Relaxed surfaces of Sr6Nb7O21 (R-3)

Miller indices refer to the conventional cell with roughly a = 15.1 Å, c = 7.0 Å. A slab's termination, or an adsorbate's site, needn't be the most stable one. Unless it was free, the lattice is the bulk crystal's, which may come from another functional.

A (21-31) slab (14 Nb, 42 O and 12 Sr atoms), relaxed in RPBE with the first 34 atoms held:
68
Lattice="9.0996 0 0 1.821 12.7381 0 0 0 21.6328" pbc="T T F"
O 8.227 7.263 9.75
O 4.51 9.118 9.739
O 4.536 0.009 9.811
Nb 9.093 0.012 9.783
O 7.252 0.853 9.847
Nb 5.476 1.832 9.789
O 3.643 2.739 9.818
Nb 1.799 3.636 9.792
O 9.126 4.593 9.841
O 2.731 5.458 9.801
Nb 7.28 5.458 9.801
O 5.435 6.324 9.761
Nb 3.662 7.281 9.81
O 1.819 8.178 9.784
Nb 9.085 9.085 9.813
O 7.309 10.064 9.755
Nb 5.468 10.905 9.819
O 10.025 10.908 9.791
O 3.641 11.827 9.801
O 0.951 1.798 9.864
O 6.333 3.654 9.852
O 5.46 1.819 11.836
Sr 8.182 2.726 11.769
O 1.819 3.658 11.838
Sr 4.575 4.61 11.83
O 7.309 5.4 11.839
Sr 9.948 6.392 11.842
O 3.564 7.265 11.836
O 9.177 9.111 11.836
Sr 2.793 9.983 11.83
O 5.433 10.976 11.833
Sr 8.167 11.765 11.842
O 1.823 12.717 11.833
Sr 2.739 0.912 11.902
O 5.22 1.723 7.844
O 2.049 3.747 7.847
O 7.238 5.695 7.842
O 3.638 7.255 7.802
O 9.134 9.134 7.8
O 5.463 10.997 7.809
O 1.868 12.493 7.84
Sr 2.736 0.915 7.989
Sr 4.565 4.511 7.97
Sr 9.971 6.248 7.968
Sr 2.673 10.026 7.98
Sr 8.203 11.904 7.973
Sr 6.389 8.135 8.08
O 4.544 0.007 13.823
O 7.278 0.899 13.823
O 0.91 1.816 13.806
Nb 5.465 1.822 13.78
O 3.636 2.734 13.829
O 6.372 3.633 13.82
Nb 1.807 3.665 13.782
O 9.097 4.545 13.835
O 2.72 5.463 13.837
Nb 7.253 5.503 13.767
Nb 3.662 7.301 13.77
O 1.824 8.186 13.841
Nb 9.078 9.073 13.772
Nb 5.487 10.869 13.771
O 10.023 10.911 13.836
O 3.645 11.834 13.832
Nb 1.829 12.716 13.777
O 5.432 6.321 13.879
O 8.233 7.257 13.886
O 4.51 9.122 13.881
O 7.31 10.058 13.872

A (21-31) slab (14 Nb, 42 O and 12 Sr atoms), relaxed in RPBE with the first 34 atoms held:
68
Lattice="9.0996 0 0 1.821 12.7381 0 0 0 21.6328" pbc="T T F"
O 9.097 4.545 6.548
O 2.72 5.463 6.546
O 5.432 6.321 6.504
O 8.233 7.257 6.497
O 1.824 8.186 6.541
O 4.51 9.122 6.502
O 7.31 10.058 6.51
O 10.023 10.911 6.547
O 4.544 0.007 6.56
O 7.278 0.899 6.56
O 0.91 1.816 6.577
Nb 5.465 1.822 6.603
O 3.636 2.734 6.553
O 6.372 3.633 6.563
Nb 1.807 3.665 6.6
Nb 7.253 5.503 6.616
Nb 3.662 7.301 6.612
Nb 9.078 9.073 6.611
Nb 5.487 10.869 6.612
O 3.645 11.834 6.551
Nb 1.829 12.716 6.606
Sr 2.739 0.912 8.481
O 5.46 1.819 8.547
O 1.819 3.658 8.544
O 7.309 5.4 8.544
Sr 9.948 6.392 8.541
O 3.564 7.265 8.547
O 9.177 9.111 8.547
Sr 8.167 11.765 8.541
O 1.823 12.717 8.55
Sr 8.182 2.726 8.614
Sr 4.575 4.61 8.553
Sr 2.793 9.983 8.553
O 5.433 10.976 8.55
O 4.544 0.001 10.497
O 3.644 2.742 10.485
O 2.707 5.471 10.508
O 10.013 10.907 10.515
O 7.248 0.851 10.623
O 0.964 1.785 10.63
O 6.328 3.651 10.624
O 9.129 4.58 10.628
O 5.426 6.319 10.591
Nb 3.654 7.263 10.619
O 8.253 7.267 10.617
O 1.831 8.194 10.601
Nb 9.091 9.089 10.61
Nb 5.464 10.919 10.631
O 3.638 11.82 10.559
Nb 9.09 0.005 10.685
Nb 5.461 1.826 10.67
Nb 1.821 3.63 10.674
Nb 7.288 5.444 10.67
O 4.516 9.116 10.729
O 7.302 10.055 10.668
Sr 6.409 8.135 12.283
Sr 2.737 0.881 12.437
Sr 0.943 6.291 12.424
Sr 2.637 9.999 12.418
Sr 8.187 11.865 12.434
Sr 4.59 4.555 12.457
O 5.15 1.703 12.583
O 2.127 3.769 12.584
O 7.188 5.733 12.598
O 3.572 7.151 12.618
O 9.176 9.164 12.615
O 5.487 11.104 12.617
O 1.854 12.419 12.599

A (21-31) slab with O added as an adsorbate (14 Nb, 43 O and 12 Sr atoms), relaxed in RPBE with the first 34 atoms held:
69
Lattice="9.0996 0 0 1.821 12.7381 0 0 0 21.6328" pbc="T T F"
O 5.22 1.723 6.594
O 2.049 3.747 6.597
O 7.238 5.695 6.592
O 3.638 7.255 6.552
O 9.134 9.134 6.55
O 5.463 10.997 6.559
O 1.868 12.493 6.59
Sr 2.736 0.915 6.739
Sr 4.565 4.511 6.72
Sr 9.971 6.248 6.718
Sr 2.673 10.026 6.73
Sr 8.203 11.904 6.723
Sr 6.389 8.135 6.83
Nb 9.093 0.012 8.533
Nb 5.476 1.832 8.539
Nb 1.799 3.636 8.542
O 5.435 6.324 8.511
O 8.227 7.263 8.5
O 1.819 8.178 8.534
O 4.51 9.118 8.489
O 7.309 10.064 8.505
O 10.025 10.908 8.541
O 4.536 0.009 8.561
O 7.252 0.853 8.597
O 0.951 1.798 8.614
O 3.643 2.739 8.568
O 6.333 3.654 8.602
O 9.126 4.593 8.591
O 2.731 5.458 8.551
Nb 7.28 5.458 8.551
Nb 3.662 7.281 8.56
Nb 9.085 9.085 8.563
Nb 5.468 10.905 8.569
O 3.641 11.827 8.551
O 5.414 1.792 10.545
O 1.849 3.666 10.627
O 7.317 5.456 10.636
O 3.602 7.307 10.614
O 9.142 9.084 10.616
O 5.436 10.948 10.638
O 1.815 12.695 10.619
Sr 2.872 0.955 10.843
Sr 8.059 2.698 10.811
Sr 4.588 4.455 10.814
Sr 9.987 6.39 10.782
Sr 2.75 9.992 10.799
Sr 8.141 11.923 10.829
Nb 7.237 5.535 12.549
Nb 3.669 7.292 12.543
Nb 9.068 9.092 12.547
O 7.294 0.893 12.613
O 0.908 1.821 12.566
Nb 1.8 3.658 12.563
O 6.394 3.666 12.618
O 9.126 4.54 12.611
O 2.734 5.488 12.602
O 5.435 6.336 12.648
O 1.824 8.19 12.595
O 7.307 10.044 12.646
Nb 5.504 10.851 12.563
O 10.006 10.895 12.608
O 3.612 11.84 12.624
Nb 1.846 12.726 12.554
O 3.622 2.756 12.653
O 8.231 7.24 12.748
O 4.512 9.144 12.744
O 6.347 12.708 12.665
Nb 5.464 1.824 13.083
O 5.485 1.83 14.806

A (21-31) slab (14 Nb, 42 O and 12 Sr atoms), relaxed in RPBE with the first 34 atoms held:
68
Lattice="9.0996 0 0 1.821 12.7381 0 0 0 21.6328" pbc="T T F"
O 5.22 1.723 6.594
O 2.049 3.747 6.597
O 7.238 5.695 6.592
O 3.638 7.255 6.552
O 9.134 9.134 6.55
O 5.463 10.997 6.559
O 1.868 12.493 6.59
Sr 2.736 0.915 6.739
Sr 4.565 4.511 6.72
Sr 9.971 6.248 6.718
Sr 2.673 10.026 6.73
Sr 8.203 11.904 6.723
Sr 6.389 8.135 6.83
Nb 9.093 0.012 8.533
Nb 5.476 1.832 8.539
Nb 1.799 3.636 8.542
O 5.435 6.324 8.511
O 8.227 7.263 8.5
O 1.819 8.178 8.534
O 4.51 9.118 8.489
O 7.309 10.064 8.505
O 10.025 10.908 8.541
O 4.536 0.009 8.561
O 7.252 0.853 8.597
O 0.951 1.798 8.614
O 3.643 2.739 8.568
O 6.333 3.654 8.602
O 9.126 4.593 8.591
O 2.731 5.458 8.551
Nb 7.28 5.458 8.551
Nb 3.662 7.281 8.56
Nb 9.085 9.085 8.563
Nb 5.468 10.905 8.569
O 3.641 11.827 8.551
O 5.454 1.812 10.621
O 1.825 3.655 10.622
O 7.291 5.431 10.625
O 3.596 7.282 10.62
O 9.151 9.112 10.621
O 5.453 10.952 10.624
O 1.822 12.714 10.617
Sr 8.18 2.748 10.723
Sr 2.74 0.904 10.79
Sr 4.57 4.613 10.758
Sr 9.969 6.402 10.779
Sr 2.767 9.979 10.798
Sr 8.178 11.77 10.775
O 4.546 0.007 12.626
O 7.281 0.901 12.617
O 0.909 1.821 12.604
Nb 5.461 1.822 12.574
O 3.638 2.741 12.632
O 6.374 3.637 12.608
Nb 1.812 3.666 12.574
O 9.094 4.549 12.617
O 2.721 5.471 12.619
Nb 7.251 5.517 12.557
Nb 3.677 7.307 12.561
O 1.825 8.19 12.621
Nb 9.066 9.074 12.564
Nb 5.493 10.864 12.564
O 10.026 10.911 12.626
O 3.649 11.836 12.623
Nb 1.832 12.722 12.57
O 5.43 6.321 12.691
O 8.235 7.259 12.695
O 4.511 9.128 12.697
O 7.315 10.063 12.688

A (21-31) slab with Cl added as an adsorbate (1 Cl, 14 Nb, 42 O and 12 Sr atoms), relaxed in RPBE with the first 34 atoms held:
69
Lattice="9.0996 0 0 1.821 12.7381 0 0 0 21.6328" pbc="T T F"
O 9.097 4.545 6.548
O 2.72 5.463 6.546
O 5.432 6.321 6.504
O 8.233 7.257 6.497
O 1.824 8.186 6.541
O 4.51 9.122 6.502
O 7.31 10.058 6.51
O 10.023 10.911 6.547
O 4.544 0.007 6.56
O 7.278 0.899 6.56
O 0.91 1.816 6.577
Nb 5.465 1.822 6.603
O 3.636 2.734 6.553
O 6.372 3.633 6.563
Nb 1.807 3.665 6.6
Nb 7.253 5.503 6.616
Nb 3.662 7.301 6.612
Nb 9.078 9.073 6.611
Nb 5.487 10.869 6.612
O 3.645 11.834 6.551
Nb 1.829 12.716 6.606
Sr 2.739 0.912 8.481
O 5.46 1.819 8.547
O 1.819 3.658 8.544
O 7.309 5.4 8.544
Sr 9.948 6.392 8.541
O 3.564 7.265 8.547
O 9.177 9.111 8.547
Sr 8.167 11.765 8.541
O 1.823 12.717 8.55
Sr 8.182 2.726 8.614
Sr 4.575 4.61 8.553
Sr 2.793 9.983 8.553
O 5.433 10.976 8.55
O 4.593 0.002 10.381
O 2.695 5.452 10.402
O 3.643 2.731 10.494
O 9.972 10.928 10.537
O 3.645 11.809 10.512
O 7.273 0.873 10.633
O 0.975 1.779 10.61
O 6.313 3.661 10.609
O 9.115 4.57 10.626
O 5.423 6.328 10.602
Nb 3.646 7.253 10.636
O 8.277 7.254 10.622
O 1.849 8.219 10.572
Nb 5.466 1.826 10.66
Nb 1.815 3.634 10.663
Nb 7.283 5.47 10.684
Nb 9.104 9.086 10.656
O 7.3 10.034 10.73
Nb 5.478 10.931 10.65
Nb 1.824 12.717 10.707
O 4.528 9.113 10.877
Sr 2.697 0.925 12.47
Sr 4.583 4.569 12.474
Sr 0.928 6.274 12.461
O 3.426 6.934 12.53
Sr 6.384 8.162 12.524
O 5.566 11.353 12.526
Sr 8.135 11.935 12.454
O 5.167 1.659 12.556
O 2.117 3.777 12.559
O 7.175 5.711 12.597
O 9.221 9.083 12.621
O 1.942 12.44 12.595
Sr 2.743 9.93 12.672
Cl 4.663 9.054 14.784

A (21-31) slab with H added as an adsorbate (1 H, 14 Nb, 42 O and 12 Sr atoms), relaxed in RPBE with the first 34 atoms held:
69
Lattice="9.0996 0 0 1.821 12.7381 0 0 0 21.6328" pbc="T T F"
O 5.22 1.723 6.594
O 2.049 3.747 6.597
O 7.238 5.695 6.592
O 3.638 7.255 6.552
O 9.134 9.134 6.55
O 5.463 10.997 6.559
O 1.868 12.493 6.59
Sr 2.736 0.915 6.739
Sr 4.565 4.511 6.72
Sr 9.971 6.248 6.718
Sr 2.673 10.026 6.73
Sr 8.203 11.904 6.723
Sr 6.389 8.135 6.83
Nb 9.093 0.012 8.533
Nb 5.476 1.832 8.539
Nb 1.799 3.636 8.542
O 5.435 6.324 8.511
O 8.227 7.263 8.5
O 1.819 8.178 8.534
O 4.51 9.118 8.489
O 7.309 10.064 8.505
O 10.025 10.908 8.541
O 4.536 0.009 8.561
O 7.252 0.853 8.597
O 0.951 1.798 8.614
O 3.643 2.739 8.568
O 6.333 3.654 8.602
O 9.126 4.593 8.591
O 2.731 5.458 8.551
Nb 7.28 5.458 8.551
Nb 3.662 7.281 8.56
Nb 9.085 9.085 8.563
Nb 5.468 10.905 8.569
O 3.641 11.827 8.551
O 5.446 1.808 10.619
O 1.848 3.675 10.574
O 7.308 5.442 10.62
O 3.597 7.272 10.625
O 9.151 9.13 10.618
O 5.453 10.934 10.618
O 10.907 12.703 10.617
Sr 2.717 0.988 10.821
Sr 8.259 2.78 10.767
Sr 4.484 4.564 10.78
Sr 0.916 6.314 10.802
Sr 2.773 9.979 10.793
Sr 8.175 11.778 10.77
Nb 7.243 5.525 12.539
O 4.548 0.008 12.604
O 7.274 0.908 12.616
O 0.906 1.813 12.605
Nb 5.465 1.826 12.56
O 3.645 2.74 12.639
O 6.377 3.638 12.574
O 9.102 4.546 12.633
Nb 3.677 7.311 12.564
O 1.824 8.189 12.604
Nb 9.067 9.069 12.551
Nb 5.493 10.87 12.554
O 10.028 10.918 12.641
O 3.651 11.833 12.603
Nb 1.834 12.723 12.565
O 2.724 5.467 12.666
O 5.439 6.318 12.685
O 8.238 7.258 12.676
O 4.509 9.122 12.702
O 7.315 10.061 12.679
Nb 1.809 3.679 12.825
H 1.795 3.602 14.647

A (21-31) slab with H added as an adsorbate (1 H, 14 Nb, 42 O and 12 Sr atoms), relaxed in RPBE with the first 34 atoms held:
69
Lattice="9.0996 0 0 1.821 12.7381 0 0 0 21.6328" pbc="T T F"
O 9.097 4.545 6.548
O 2.72 5.463 6.546
O 5.432 6.321 6.504
O 8.233 7.257 6.497
O 1.824 8.186 6.541
O 4.51 9.122 6.502
O 7.31 10.058 6.51
O 10.023 10.911 6.547
O 4.544 0.007 6.56
O 7.278 0.899 6.56
O 0.91 1.816 6.577
Nb 5.465 1.822 6.603
O 3.636 2.734 6.553
O 6.372 3.633 6.563
Nb 1.807 3.665 6.6
Nb 7.253 5.503 6.616
Nb 3.662 7.301 6.612
Nb 9.078 9.073 6.611
Nb 5.487 10.869 6.612
O 3.645 11.834 6.551
Nb 1.829 12.716 6.606
Sr 2.739 0.912 8.481
O 5.46 1.819 8.547
O 1.819 3.658 8.544
O 7.309 5.4 8.544
Sr 9.948 6.392 8.541
O 3.564 7.265 8.547
O 9.177 9.111 8.547
Sr 8.167 11.765 8.541
O 1.823 12.717 8.55
Sr 8.182 2.726 8.614
Sr 4.575 4.61 8.553
Sr 2.793 9.983 8.553
O 5.433 10.976 8.55
O 4.552 0.016 10.468
O 0.967 1.782 10.492
O 3.659 2.72 10.474
O 5.439 6.326 10.475
O 7.285 10.061 10.535
O 9.964 10.955 10.541
O 7.255 0.869 10.572
Nb 1.838 3.625 10.63
O 6.318 3.641 10.555
O 2.788 5.413 10.563
Nb 7.263 5.488 10.6
Nb 3.666 7.284 10.604
O 8.18 7.284 10.606
O 4.563 9.108 10.642
Nb 9.07 9.093 10.609
O 3.659 11.862 10.56
Nb 5.484 1.819 10.697
O 9.109 4.541 10.727
O 1.817 8.179 10.73
Nb 5.444 10.888 10.664
Nb 1.829 12.72 10.768
Sr 6.394 8.121 12.317
Sr 2.734 0.885 12.405
Sr 4.533 4.636 12.417
Sr 8.178 11.761 12.41
O 0.038 0.024 12.608
O 5.217 1.719 12.578
O 2.046 3.444 12.604
O 6.997 5.54 12.612
O 3.91 7.158 12.614
O 8.875 9.278 12.613
O 5.685 11.108 12.564
Sr 9.072 4.523 13.279
Sr 1.847 8.224 13.276
H 0.925 6.362 14.442

A (21-31) slab with C added as an adsorbate (1 C, 14 Nb, 42 O and 12 Sr atoms), relaxed in RPBE with the first 34 atoms held:
69
Lattice="9.0996 0 0 1.821 12.7381 0 0 0 21.6328" pbc="T T F"
O 9.097 4.545 6.548
O 2.72 5.463 6.546
O 5.432 6.321 6.504
O 8.233 7.257 6.497
O 1.824 8.186 6.541
O 4.51 9.122 6.502
O 7.31 10.058 6.51
O 10.023 10.911 6.547
O 4.544 0.007 6.56
O 7.278 0.899 6.56
O 0.91 1.816 6.577
Nb 5.465 1.822 6.603
O 3.636 2.734 6.553
O 6.372 3.633 6.563
Nb 1.807 3.665 6.6
Nb 7.253 5.503 6.616
Nb 3.662 7.301 6.612
Nb 9.078 9.073 6.611
Nb 5.487 10.869 6.612
O 3.645 11.834 6.551
Nb 1.829 12.716 6.606
Sr 2.739 0.912 8.481
O 5.46 1.819 8.547
O 1.819 3.658 8.544
O 7.309 5.4 8.544
Sr 9.948 6.392 8.541
O 3.564 7.265 8.547
O 9.177 9.111 8.547
Sr 8.167 11.765 8.541
O 1.823 12.717 8.55
Sr 8.182 2.726 8.614
Sr 4.575 4.61 8.553
Sr 2.793 9.983 8.553
O 5.433 10.976 8.55
O 3.641 2.742 10.401
O 7.149 0.854 10.515
O 2.702 5.473 10.52
O 8.246 7.257 10.536
O 4.502 0.006 10.634
O 6.336 3.657 10.602
O 9.14 4.59 10.625
O 5.425 6.296 10.587
Nb 3.654 7.249 10.62
O 1.827 8.189 10.627
O 4.528 9.087 10.625
Nb 9.096 9.094 10.626
O 7.313 10.069 10.571
Nb 5.438 10.9 10.608
O 3.651 11.78 10.585
O 0.952 1.82 10.657
Nb 5.48 1.838 10.706
Nb 1.817 3.624 10.69
Nb 7.289 5.461 10.652
O 9.999 10.898 10.737
Nb 9.062 0.026 10.927
Sr 6.415 8.173 12.295
Sr 9.934 6.354 12.422
Sr 2.741 0.993 12.472
Sr 4.625 4.553 12.476
Sr 2.861 9.933 12.46
Sr 8.014 11.73 12.464
O 5.143 1.901 12.581
O 2.18 3.722 12.57
O 7.237 5.743 12.578
O 3.639 7.2 12.612
O 8.975 8.962 12.611
O 5.549 10.794 12.602
O 8.279 0.227 12.909
C 2.27 12.483 12.91

A (21-31) slab with C added as an adsorbate (1 C, 14 Nb, 42 O and 12 Sr atoms), relaxed in RPBE with the first 34 atoms held:
69
Lattice="9.0996 0 0 1.821 12.7381 0 0 0 21.6328" pbc="T T F"
O 9.097 4.545 6.548
O 2.72 5.463 6.546
O 5.432 6.321 6.504
O 8.233 7.257 6.497
O 1.824 8.186 6.541
O 4.51 9.122 6.502
O 7.31 10.058 6.51
O 10.023 10.911 6.547
O 4.544 0.007 6.56
O 7.278 0.899 6.56
O 0.91 1.816 6.577
Nb 5.465 1.822 6.603
O 3.636 2.734 6.553
O 6.372 3.633 6.563
Nb 1.807 3.665 6.6
Nb 7.253 5.503 6.616
Nb 3.662 7.301 6.612
Nb 9.078 9.073 6.611
Nb 5.487 10.869 6.612
O 3.645 11.834 6.551
Nb 1.829 12.716 6.606
Sr 2.739 0.912 8.481
O 5.46 1.819 8.547
O 1.819 3.658 8.544
O 7.309 5.4 8.544
Sr 9.948 6.392 8.541
O 3.564 7.265 8.547
O 9.177 9.111 8.547
Sr 8.167 11.765 8.541
O 1.823 12.717 8.55
Sr 8.182 2.726 8.614
Sr 4.575 4.61 8.553
Sr 2.793 9.983 8.553
O 5.433 10.976 8.55
O 7.3 0.764 10.533
O 3.608 2.764 10.511
O 2.723 5.477 10.515
O 10.045 10.868 10.526
O 3.652 11.836 10.476
O 9.128 4.605 10.554
O 5.432 6.313 10.6
Nb 3.655 7.273 10.602
O 8.245 7.267 10.566
O 1.821 8.167 10.591
O 4.51 9.108 10.602
Nb 9.097 9.058 10.599
O 0.945 1.794 10.654
Nb 1.825 3.638 10.699
O 6.37 3.658 10.675
Nb 7.271 5.424 10.683
O 7.307 10.054 10.684
Nb 5.468 10.926 10.65
O 6.357 12.724 10.716
Nb 10.907 12.732 10.663
Nb 5.483 1.816 10.912
Sr 6.363 8.161 12.276
Sr 9.929 6.307 12.437
Sr 2.77 9.933 12.424
Sr 2.576 0.843 12.49
Sr 4.487 4.619 12.508
Sr 8.415 11.694 12.48
O 1.978 3.897 12.576
O 7.284 5.782 12.582
O 3.638 7.285 12.602
O 9.152 9.099 12.614
O 5.261 10.864 12.612
O 1.922 12.373 12.573
O 6.082 1.327 12.913
C 4.923 2.028 12.888

A (21-31) slab with C added as an adsorbate (1 C, 14 Nb, 42 O and 12 Sr atoms), relaxed in RPBE with the first 34 atoms held:
69
Lattice="9.0996 0 0 1.821 12.7381 0 0 0 21.6328" pbc="T T F"
O 5.22 1.723 6.594
O 2.049 3.747 6.597
O 7.238 5.695 6.592
O 3.638 7.255 6.552
O 9.134 9.134 6.55
O 5.463 10.997 6.559
O 1.868 12.493 6.59
Sr 2.736 0.915 6.739
Sr 4.565 4.511 6.72
Sr 9.971 6.248 6.718
Sr 2.673 10.026 6.73
Sr 8.203 11.904 6.723
Sr 6.389 8.135 6.83
Nb 9.093 0.012 8.533
Nb 5.476 1.832 8.539
Nb 1.799 3.636 8.542
O 5.435 6.324 8.511
O 8.227 7.263 8.5
O 1.819 8.178 8.534
O 4.51 9.118 8.489
O 7.309 10.064 8.505
O 10.025 10.908 8.541
O 4.536 0.009 8.561
O 7.252 0.853 8.597
O 0.951 1.798 8.614
O 3.643 2.739 8.568
O 6.333 3.654 8.602
O 9.126 4.593 8.591
O 2.731 5.458 8.551
Nb 7.28 5.458 8.551
Nb 3.662 7.281 8.56
Nb 9.085 9.085 8.563
Nb 5.468 10.905 8.569
O 3.641 11.827 8.551
O 5.333 1.886 10.615
Sr 8.198 2.816 10.615
O 1.879 3.654 10.628
O 7.311 5.46 10.608
O 3.604 7.279 10.615
O 9.125 9.103 10.611
O 5.411 10.945 10.632
O 1.942 12.649 10.61
Sr 8.133 11.677 10.683
Sr 2.738 0.903 10.783
Sr 4.572 4.581 10.755
Sr 9.988 6.417 10.798
Sr 2.755 10.015 10.805
O 7.276 0.896 12.108
Nb 7.239 5.514 12.538
Nb 3.682 7.313 12.548
O 0.924 1.845 12.573
Nb 5.423 1.84 12.645
Nb 1.795 3.661 12.573
O 6.395 3.682 12.568
O 9.118 4.553 12.569
O 2.732 5.477 12.626
O 1.826 8.189 12.589
Nb 9.071 9.08 12.555
Nb 5.51 10.872 12.571
O 9.999 10.882 12.603
Nb 1.864 12.71 12.637
O 6.343 12.715 12.597
O 5.434 6.336 12.662
O 8.244 7.258 12.736
O 4.498 9.125 12.719
O 7.293 10.055 12.655
O 3.65 2.74 12.788
O 3.626 11.839 12.763
C 7.271 0.926 13.5

A (21-31) slab with C added as an adsorbate (1 C, 14 Nb, 42 O and 12 Sr atoms), relaxed in RPBE with the first 34 atoms held:
69
Lattice="9.0996 0 0 1.821 12.7381 0 0 0 21.6328" pbc="T T F"
O 5.22 1.723 6.594
O 2.049 3.747 6.597
O 7.238 5.695 6.592
O 3.638 7.255 6.552
O 9.134 9.134 6.55
O 5.463 10.997 6.559
O 1.868 12.493 6.59
Sr 2.736 0.915 6.739
Sr 4.565 4.511 6.72
Sr 9.971 6.248 6.718
Sr 2.673 10.026 6.73
Sr 8.203 11.904 6.723
Sr 6.389 8.135 6.83
Nb 9.093 0.012 8.533
Nb 5.476 1.832 8.539
Nb 1.799 3.636 8.542
O 5.435 6.324 8.511
O 8.227 7.263 8.5
O 1.819 8.178 8.534
O 4.51 9.118 8.489
O 7.309 10.064 8.505
O 10.025 10.908 8.541
O 4.536 0.009 8.561
O 7.252 0.853 8.597
O 0.951 1.798 8.614
O 3.643 2.739 8.568
O 6.333 3.654 8.602
O 9.126 4.593 8.591
O 2.731 5.458 8.551
Nb 7.28 5.458 8.551
Nb 3.662 7.281 8.56
Nb 9.085 9.085 8.563
Nb 5.468 10.905 8.569
O 3.641 11.827 8.551
O 5.382 1.775 10.513
O 1.876 3.67 10.628
O 7.312 5.459 10.637
O 3.61 7.318 10.61
O 9.133 9.078 10.611
O 5.44 10.951 10.641
O 10.893 12.69 10.619
Sr 10.003 6.367 10.788
Sr 2.73 10.019 10.803
Sr 2.897 0.964 10.906
Sr 8.037 2.693 10.892
Sr 4.589 4.406 10.868
Sr 8.133 11.976 10.88
Nb 3.667 7.312 12.533
Nb 9.065 9.078 12.536
O 0.907 1.822 12.553
Nb 1.813 3.651 12.58
O 9.126 4.567 12.6
O 2.738 5.518 12.6
Nb 7.221 5.533 12.557
O 5.443 6.356 12.636
O 1.824 8.193 12.563
O 7.297 10.026 12.633
Nb 5.515 10.858 12.574
O 9.999 10.869 12.608
O 3.608 11.814 12.615
Nb 1.833 12.734 12.57
O 7.366 0.85 12.723
O 6.444 3.752 12.72
O 3.548 2.806 12.776
O 8.261 7.261 12.79
O 4.482 9.124 12.789
O 6.291 12.624 12.777
Nb 5.465 1.828 13.266
C 5.495 1.834 15.056

A (21-31) slab (14 Nb, 42 O and 12 Sr atoms), relaxed in RPBE with the first 34 atoms held:
68
Lattice="9.0996 0 0 1.821 12.7381 0 0 0 21.6328" pbc="T T F"
O 9.097 4.545 6.548
O 2.72 5.463 6.546
O 5.432 6.321 6.504
O 8.233 7.257 6.497
O 1.824 8.186 6.541
O 4.51 9.122 6.502
O 7.31 10.058 6.51
O 10.023 10.911 6.547
O 4.544 0.007 6.56
O 7.278 0.899 6.56
O 0.91 1.816 6.577
Nb 5.465 1.822 6.603
O 3.636 2.734 6.553
O 6.372 3.633 6.563
Nb 1.807 3.665 6.6
Nb 7.253 5.503 6.616
Nb 3.662 7.301 6.612
Nb 9.078 9.073 6.611
Nb 5.487 10.869 6.612
O 3.645 11.834 6.551
Nb 1.829 12.716 6.606
Sr 2.739 0.912 8.481
O 5.46 1.819 8.547
O 1.819 3.658 8.544
O 7.309 5.4 8.544
Sr 9.948 6.392 8.541
O 3.564 7.265 8.547
O 9.177 9.111 8.547
Sr 8.167 11.765 8.541
O 1.823 12.717 8.55
Sr 8.182 2.726 8.614
Sr 4.575 4.61 8.553
Sr 2.793 9.983 8.553
O 5.433 10.976 8.55
O 4.546 0 10.502
O 3.642 2.735 10.483
O 2.71 5.467 10.505
O 10.015 10.909 10.508
O 7.25 0.853 10.618
O 0.962 1.786 10.628
O 6.328 3.648 10.616
O 9.128 4.579 10.625
O 5.428 6.321 10.574
Nb 3.656 7.262 10.612
O 8.255 7.263 10.635
O 1.831 8.188 10.603
Nb 9.094 9.088 10.612
Nb 5.465 10.917 10.63
O 3.638 11.823 10.553
Nb 9.092 0.007 10.682
Nb 5.463 1.825 10.673
Nb 1.821 3.628 10.676
Nb 7.287 5.443 10.671
O 4.514 9.115 10.722
O 7.302 10.054 10.667
Sr 6.398 8.129 12.27
Sr 2.742 0.877 12.428
Sr 0.968 6.293 12.41
Sr 2.648 10.005 12.41
Sr 8.207 11.851 12.429
Sr 4.602 4.564 12.454
O 5.151 1.71 12.581
O 2.123 3.773 12.581
O 7.156 5.716 12.595
O 3.584 7.146 12.611
O 9.18 9.187 12.613
O 5.469 11.094 12.615
O 1.851 12.421 12.594
